Relaxed structures from a DFT study of N at the coherent interface of Cu(111) with two sheets of h-BN

They can include metastable forms and reference structures, such as a clean host or a free molecule. Learned potentials proposed many of the starting structures, and made any amorphous part.

A slab (B24Cu83N25), relaxed in r2SCAN+rVV10 with the first 36 atoms held:
132
Lattice="7.5523 4.3603 0 -7.5523 4.3603 0 0 0 31.69" pbc="T T F"
B -1.234 2.165 9.799
B 1.283 2.165 9.799
N -2.493 2.891 9.792
N 0.024 2.891 9.792
N 2.542 2.891 9.792
B -5.011 4.345 9.799
B -2.493 4.345 9.799
B 0.024 4.345 9.799
B 2.542 4.345 9.799
B 5.059 4.345 9.799
N -6.269 5.071 9.792
N -3.752 5.072 9.792
N -1.234 5.072 9.792
N 1.283 5.072 9.792
N 3.801 5.072 9.792
N 6.318 5.072 9.792
B -3.752 6.525 9.799
B -1.234 6.525 9.799
B 1.283 6.525 9.799
B 3.801 6.525 9.799
N -2.493 7.251 9.792
N 0.024 7.252 9.792
N 2.542 7.252 9.792
B 0.024 8.705 9.799
Cu -2.493 2.891 12.914
Cu 0.024 2.891 12.914
Cu 2.542 2.891 12.914
Cu -6.269 5.071 12.914
Cu -3.752 5.072 12.914
Cu -1.234 5.072 12.914
Cu 1.283 5.072 12.914
Cu 3.801 5.072 12.914
Cu 6.318 5.072 12.914
Cu -2.493 7.251 12.914
Cu 0.024 7.252 12.914
Cu 2.542 7.252 12.914
N -1.234 2.165 6.499
N 1.283 2.165 6.499
B -5.01 2.892 6.502
B -2.493 2.892 6.502
B 0.024 2.892 6.502
B 2.542 2.892 6.502
N -5.01 4.345 6.499
N -2.493 4.345 6.499
N 0.024 4.345 6.499
N 2.542 4.345 6.499
N 5.059 4.345 6.499
B -6.269 5.072 6.502
B -3.752 5.072 6.502
B -1.234 5.072 6.502
B 1.283 5.072 6.502
B 3.801 5.072 6.502
B 6.318 5.072 6.502
N -3.752 6.526 6.499
N -1.234 6.526 6.499
N 1.283 6.526 6.499
N 3.801 6.526 6.499
B -2.493 7.252 6.502
B 0.024 7.252 6.502
N 0.024 8.706 6.499
Cu -1.233 2.165 14.948
Cu 1.284 2.165 14.949
Cu -7.528 4.346 14.948
Cu -5.009 4.346 14.949
Cu -2.49 4.346 14.947
Cu 0.028 4.346 14.946
Cu 2.543 4.344 14.949
Cu 5.061 4.344 14.945
Cu -3.75 6.525 14.948
Cu -1.231 6.526 14.949
Cu 1.285 6.526 14.947
Cu 3.803 6.524 14.947
Cu -2.484 1.438 16.997
Cu 0.032 1.44 17.001
Cu -6.263 3.62 16.997
Cu -3.743 3.621 16.994
Cu -1.223 3.622 16.997
Cu 1.291 3.621 17.001
Cu 3.81 3.621 16.998
Cu -5.002 5.803 16.998
Cu -2.484 5.8 16.999
Cu 0.033 5.801 16.998
Cu 2.551 5.801 16.998
Cu -1.227 7.982 17.001
Cu -2.48 2.894 19.045
Cu -1.222 0.712 19.06
Cu -5 2.895 19.052
Cu 0.038 2.895 19.06
Cu 2.553 2.896 19.056
Cu -6.258 5.075 19.053
Cu -3.742 5.074 19.052
Cu -1.222 5.075 19.054
Cu 1.294 5.079 19.057
Cu 3.812 5.074 19.055
Cu -2.484 7.253 19.056
Cu 0.033 7.255 19.057
Cu -3.735 2.167 21.104
Cu -1.221 2.167 21.107
Cu 1.301 2.165 21.118
Cu -7.512 4.344 21.12
Cu -4.998 4.347 21.108
Cu -2.48 4.346 21.106
Cu 5.07 4.341 21.108
Cu 0.041 4.351 21.109
Cu 2.552 4.353 21.111
Cu -3.75 6.519 21.122
Cu -1.228 6.526 21.112
Cu 1.296 6.541 21.123
Cu -3.717 3.608 23.143
Cu -2.482 1.435 23.155
Cu 0.019 1.454 23.166
Cu -1.216 3.628 23.156
Cu 1.297 3.613 23.156
Cu 3.815 3.598 23.156
Cu -6.261 3.65 23.2
Cu -5.021 5.792 23.198
Cu -2.464 5.798 23.16
Cu 0.06 5.813 23.157
Cu 2.567 5.791 23.158
Cu -1.214 7.986 23.157
N -5.366 4.562 24.734
Cu -2.433 2.866 25.21
Cu 0.036 2.911 25.171
Cu 2.575 2.892 25.194
Cu 1.33 5.042 25.204
Cu 3.834 5.031 25.216
Cu -3.624 5.071 25.24
Cu -1.176 5.078 25.215
Cu 6.318 5.065 25.171
Cu -2.435 7.24 25.205
Cu 0.046 7.235 25.196
Cu 2.614 7.157 25.234

A slab (B24Cu83N25), relaxed in r2SCAN+rVV10 with the first 36 atoms held:
132
Lattice="7.5523 4.3603 0 -7.5523 4.3603 0 0 0 31.69" pbc="T T F"
B -1.234 2.165 9.799
B 1.283 2.165 9.799
N -2.493 2.891 9.792
N 0.024 2.891 9.792
N 2.542 2.891 9.792
B -5.011 4.345 9.799
B -2.493 4.345 9.799
B 0.024 4.345 9.799
B 2.542 4.345 9.799
B 5.059 4.345 9.799
N -6.269 5.071 9.792
N -3.752 5.072 9.792
N -1.234 5.072 9.792
N 1.283 5.072 9.792
N 3.801 5.072 9.792
N 6.318 5.072 9.792
B -3.752 6.525 9.799
B -1.234 6.525 9.799
B 1.283 6.525 9.799
B 3.801 6.525 9.799
N -2.493 7.251 9.792
N 0.024 7.252 9.792
N 2.542 7.252 9.792
B 0.024 8.705 9.799
Cu -2.493 2.891 12.914
Cu 0.024 2.891 12.914
Cu 2.542 2.891 12.914
Cu -6.269 5.071 12.914
Cu -3.752 5.072 12.914
Cu -1.234 5.072 12.914
Cu 1.283 5.072 12.914
Cu 3.801 5.072 12.914
Cu 6.318 5.072 12.914
Cu -2.493 7.251 12.914
Cu 0.024 7.252 12.914
Cu 2.542 7.252 12.914
B -1.234 0.712 6.502
N -1.234 2.165 6.5
N 1.283 2.165 6.5
B -5.011 2.892 6.502
B -2.493 2.892 6.502
B 0.024 2.892 6.502
B 2.542 2.892 6.502
N -7.528 4.345 6.499
N -5.011 4.346 6.5
N -2.493 4.346 6.5
N 0.024 4.346 6.5
N 2.542 4.346 6.5
N 5.059 4.345 6.5
B -6.269 5.072 6.502
B -3.752 5.072 6.502
B -1.234 5.072 6.502
B 1.283 5.072 6.502
B 3.8 5.072 6.502
N -3.752 6.526 6.5
N -1.234 6.526 6.5
N 1.283 6.526 6.5
N 3.8 6.526 6.5
B -2.493 7.252 6.502
B 0.024 7.252 6.502
Cu -1.234 2.165 14.948
Cu 1.285 2.166 14.949
Cu -7.526 4.346 14.949
Cu -5.008 4.346 14.949
Cu -2.492 4.343 14.946
Cu 0.025 4.344 14.949
Cu 2.541 4.346 14.946
Cu 5.059 4.346 14.947
Cu -3.751 6.526 14.948
Cu -1.234 6.524 14.947
Cu 1.284 6.525 14.948
Cu 3.8 6.526 14.949
Cu -2.487 1.44 16.999
Cu 0.031 1.443 17
Cu -6.262 3.62 17
Cu -3.745 3.621 17.002
Cu -1.228 3.621 16.999
Cu 1.29 3.622 17.002
Cu 3.803 3.623 16.997
Cu -5.003 5.802 17.001
Cu -2.487 5.798 16.997
Cu 0.029 5.802 16.999
Cu 2.548 5.801 16.999
Cu -1.228 7.982 16.994
Cu -2.486 7.255 19.045
Cu -1.225 0.715 19.053
Cu -5 2.894 19.058
Cu -2.482 2.894 19.057
Cu 0.033 2.898 19.058
Cu 2.549 2.896 19.06
Cu -6.261 5.075 19.055
Cu -3.744 5.074 19.06
Cu -1.226 5.076 19.055
Cu 1.292 5.079 19.057
Cu 3.809 5.075 19.055
Cu 0.033 7.257 19.053
Cu -3.739 2.167 21.113
Cu -1.215 2.16 21.123
Cu 1.286 2.165 21.121
Cu -7.521 4.348 21.11
Cu -5.007 4.345 21.121
Cu -2.483 4.342 21.109
Cu 5.064 4.345 21.105
Cu 0.034 4.353 21.113
Cu 2.546 4.353 21.109
Cu -3.746 6.527 21.107
Cu -1.231 6.528 21.105
Cu 1.29 6.542 21.123
Cu -1.247 7.97 23.14
Cu 0.059 1.432 23.203
Cu -6.256 3.649 23.203
Cu -3.747 3.628 23.157
Cu -1.223 3.598 23.157
Cu 1.295 3.616 23.157
Cu 3.807 3.629 23.158
Cu -4.979 5.815 23.167
Cu -2.479 5.796 23.158
Cu 0.023 5.793 23.159
Cu 2.531 5.816 23.157
Cu 5.055 5.798 23.159
N -7.129 4.574 24.751
Cu -2.523 2.883 25.204
Cu 0.019 2.895 25.195
Cu 2.557 2.914 25.172
Cu -1.241 5.036 25.216
Cu 1.262 5.048 25.204
Cu -3.724 5.071 25.172
Cu 3.768 5.081 25.216
Cu 6.22 5.07 25.236
Cu -2.527 7.23 25.211
Cu -0.024 7.166 25.236
Cu 2.544 7.243 25.195
